Relaxed structures: Cu(001) on Ta-ended Ta2N(0001) (ε-Fe2N structure)

The metal film is strained to fit the substrate, and the learned potential PET-MAD placed it. DFT then relaxed the substrate's upper half and the film's two nearest planes, with the rest of the film rigid.

The substrate's slab alone (24 N and 48 Ta atoms), relaxed in r2SCAN+rVV10:
72
Lattice="10.5579 0 0 5.2789 9.1434 0 0 0 26.8885" pbc="T T F"
N 2.64 1.524 5.5
N 7.919 1.524 5.5
N 5.28 3.048 5.5
N 10.559 3.048 5.5
N 5.279 6.095 5.5
N 10.558 6.095 5.5
N 7.919 7.62 5.5
N 13.198 7.62 5.5
Ta 3.474 0 6.427
Ta 8.753 0 6.427
Ta 0.903 1.564 6.427
Ta 6.182 1.564 6.427
Ta 3.543 3.007 6.427
Ta 8.822 3.007 6.427
Ta 6.113 4.572 6.427
Ta 11.392 4.572 6.427
Ta 3.543 6.136 6.427
Ta 8.822 6.136 6.427
Ta 6.182 7.578 6.427
Ta 11.461 7.578 6.427
N 0 0 7.675
N 5.279 0 7.675
N 2.64 4.571 7.675
N 7.919 4.571 7.675
Ta 1.759 0 8.859
Ta 7.038 0 8.859
Ta 4.399 1.523 8.859
Ta 9.678 1.523 8.859
Ta 1.76 3.049 8.859
Ta 7.039 3.049 8.859
Ta 4.398 4.572 8.859
Ta 9.677 4.572 8.859
Ta 7.039 6.095 8.859
Ta 12.318 6.095 8.859
Ta 4.399 7.62 8.859
Ta 9.678 7.62 8.859
N 2.64 1.524 10.122
N 7.918 1.524 10.122
N 5.279 3.047 10.122
N 10.558 3.047 10.122
N 5.279 6.096 10.122
N 10.558 6.096 10.122
N 7.918 7.619 10.122
N 13.197 7.619 10.122
Ta 3.531 0 11.358
Ta 8.81 0 11.358
Ta 0.874 1.514 11.361
Ta 6.153 1.514 11.361
Ta 3.513 3.058 11.361
Ta 8.792 3.058 11.361
Ta 6.17 4.571 11.358
Ta 11.449 4.571 11.358
Ta 3.513 6.085 11.361
Ta 8.792 6.085 11.361
Ta 6.153 7.629 11.361
Ta 11.432 7.629 11.361
N 5.277 0 12.605
N 10.556 0 12.605
N 7.917 4.572 12.605
N 13.196 4.572 12.605
Ta 1.841 0 13.727
Ta 7.12 0 13.727
Ta 4.353 1.597 13.723
Ta 9.632 1.597 13.723
Ta 6.993 2.975 13.723
Ta 12.272 2.975 13.723
Ta 4.48 4.572 13.727
Ta 9.759 4.572 13.727
Ta 6.993 6.169 13.723
Ta 12.272 6.169 13.723
Ta 9.632 7.546 13.723
Ta 14.911 7.546 13.723

The strained film alone (60 Cu atoms), relaxed in r2SCAN+rVV10:
60
Lattice="10.5579 0 0 5.2789 9.1434 0 0 0 26.8885" pbc="T T F"
Cu 3.348 0.025 16.069
Cu 6.868 0.025 16.069
Cu 10.387 0.025 16.069
Cu 1.589 1.853 16.069
Cu 5.108 1.853 16.069
Cu 8.627 1.853 16.069
Cu 3.348 3.682 16.069
Cu 6.868 3.682 16.069
Cu 10.387 3.682 16.069
Cu 5.108 5.511 16.069
Cu 8.627 5.511 16.069
Cu 12.147 5.511 16.069
Cu 6.868 7.34 16.069
Cu 10.387 7.34 16.069
Cu 13.906 7.34 16.069
Cu 1.589 0.025 17.787
Cu 5.108 0.025 17.787
Cu 8.627 0.025 17.787
Cu 3.348 1.853 17.787
Cu 6.868 1.853 17.787
Cu 10.387 1.853 17.787
Cu 5.108 3.682 17.787
Cu 8.627 3.682 17.787
Cu 12.147 3.682 17.787
Cu 3.348 5.511 17.787
Cu 6.868 5.511 17.787
Cu 10.387 5.511 17.787
Cu 5.108 7.339 17.787
Cu 8.627 7.339 17.787
Cu 12.147 7.339 17.787
Cu 3.349 0.025 19.563
Cu 6.868 0.025 19.563
Cu 10.388 0.025 19.563
Cu 1.59 1.854 19.563
Cu 5.109 1.854 19.563
Cu 8.628 1.854 19.563
Cu 3.349 3.683 19.563
Cu 6.868 3.683 19.563
Cu 10.388 3.683 19.563
Cu 5.109 5.511 19.563
Cu 8.628 5.511 19.563
Cu 12.147 5.511 19.563
Cu 6.868 7.34 19.563
Cu 10.388 7.34 19.563
Cu 13.907 7.34 19.563
Cu 1.59 0.025 21.344
Cu 5.109 0.025 21.344
Cu 8.628 0.025 21.344
Cu 3.349 1.854 21.344
Cu 6.868 1.854 21.344
Cu 10.388 1.854 21.344
Cu 5.109 3.682 21.344
Cu 8.628 3.682 21.344
Cu 12.147 3.682 21.344
Cu 3.349 5.511 21.344
Cu 6.868 5.511 21.344
Cu 10.388 5.511 21.344
Cu 5.109 7.34 21.344
Cu 8.628 7.34 21.344
Cu 12.147 7.34 21.344
